Relaxed structures from a DFT study of a free-standing 1.17 nm thick (010) film of NiSi (Pnma); 7 atomic layers, with 3.5 F atoms/nm² adsorbed in an ordered layer on the top face

They can include metastable forms, forms that only their symmetry keeps from distorting, and reference structures, such as a clean host or a free molecule. Many lattices were held, and may come from another functional.

A film (1 F, 14 Ni and 14 Si atoms), relaxed in PBEsol:
29
Lattice="5.1166 0 0 0 5.5713 0 0 0 25" pbc="T T F"
Si 3.505 3.122 7.602
Si 0.949 5.122 7.604
Ni 2.68 0.996 7.669
Ni 0.12 1.674 7.67
Si 4.234 0.415 9.208
Si 1.677 2.256 9.204
Ni 0.012 3.785 9.212
Ni 2.569 4.458 9.214
Si 3.528 3.184 10.848
Si 0.97 5.057 10.848
Ni 2.659 0.985 10.893
Ni 0.103 1.682 10.893
Si 4.253 0.394 12.525
Si 1.697 2.271 12.528
Ni 0.003 3.777 12.507
Ni 2.557 4.46 12.514
Ni 2.659 0.984 14.164
Ni 0.1 1.682 14.162
Si 3.538 3.19 14.169
Si 0.972 5.028 14.192
Si 4.247 0.369 15.792
Si 1.697 2.31 15.802
Ni 2.578 4.442 15.82
Ni 5.104 3.774 15.869
Ni 2.699 1.012 17.253
Ni 0.138 1.661 17.278
Si 0.985 5.156 17.36
Si 3.531 3.118 17.489
F 3.347 3.773 18.971

A film (1 F, 14 Ni and 14 Si atoms), relaxed in PBEsol:
29
Lattice="5.1166 0 0 0 5.5713 0 0 0 25" pbc="T T F"
Ni 2.611 1.079 7.643
Ni 0.055 1.755 7.63
Si 3.442 3.196 7.578
Si 0.877 5.207 7.561
Si 4.173 0.496 9.176
Si 1.601 2.341 9.173
Ni 5.06 3.869 9.174
Ni 2.501 4.539 9.167
Ni 2.588 1.068 10.843
Si 3.469 3.279 10.815
Si 0.902 5.123 10.825
Ni 0.032 1.766 10.869
Si 4.184 0.471 12.483
Si 1.635 2.361 12.481
Ni 5.046 3.862 12.519
Ni 2.491 4.547 12.48
Ni 2.607 1.077 14.12
Ni 0.026 1.761 14.106
Si 0.927 5.163 14.142
Si 3.434 3.275 14.158
Ni 5.072 3.85 15.689
Si 1.61 2.316 15.795
Si 4.156 0.548 15.867
Ni 2.504 4.54 15.858
Ni 2.57 1.077 17.427
Si 3.553 3.22 17.378
Si 0.815 5.092 17.39
Ni 0.107 1.733 17.457
F 1.462 1.99 18.866

A film (1 F, 14 Ni and 14 Si atoms), relaxed in PBEsol:
29
Lattice="5.1166 0 0 0 5.5713 0 0 0 25" pbc="T T F"
Si 3.467 3.143 7.536
Si 0.906 5.144 7.534
Ni 2.638 1.021 7.602
Ni 0.081 1.698 7.601
Si 4.194 0.438 9.136
Si 1.634 2.279 9.139
Ni 5.086 3.807 9.146
Ni 2.528 4.481 9.143
Ni 2.618 1.011 10.824
Ni 0.057 1.708 10.824
Si 3.485 3.208 10.78
Si 0.927 5.08 10.78
Ni 5.071 3.804 12.445
Ni 2.517 4.487 12.439
Si 4.21 0.422 12.459
Si 1.651 2.299 12.456
Ni 2.612 1.011 14.093
Ni 0.054 1.709 14.095
Si 3.485 3.235 14.124
Si 0.934 5.073 14.102
Si 4.208 0.382 15.734
Si 1.642 2.322 15.724
Ni 5.089 3.822 15.754
Ni 2.499 4.489 15.801
Ni 2.65 1.031 17.209
Ni 0.094 1.68 17.186
Si 3.497 3.107 17.292
Si 0.926 5.144 17.424
F 0.748 4.493 18.907

A film (1 F, 14 Ni and 14 Si atoms), relaxed in r2SCAN:
29
Lattice="5.1166 0 0 0 5.5713 0 0 0 25" pbc="T T F"
Si 3.466 3.135 7.529
Si 0.905 5.154 7.528
Ni 2.635 1.022 7.601
Ni 0.079 1.697 7.6
Si 4.196 0.43 9.127
Si 1.638 2.288 9.132
Ni 5.091 3.816 9.141
Ni 2.533 4.472 9.138
Ni 2.612 1.019 10.823
Ni 0.052 1.702 10.824
Si 3.482 3.2 10.781
Si 0.924 5.09 10.781
Ni 5.077 3.808 12.444
Ni 2.522 4.483 12.44
Si 4.212 0.413 12.46
Si 1.653 2.308 12.458
Ni 2.607 1.017 14.096
Ni 0.049 1.701 14.098
Si 3.481 3.225 14.125
Si 0.929 5.081 14.102
Si 4.213 0.372 15.745
Si 1.642 2.329 15.734
Ni 5.092 3.827 15.759
Ni 2.505 4.481 15.806
Ni 2.649 1.03 17.21
Ni 0.09 1.68 17.185
Si 3.495 3.097 17.295
Si 0.927 5.153 17.427
F 0.75 4.498 18.898
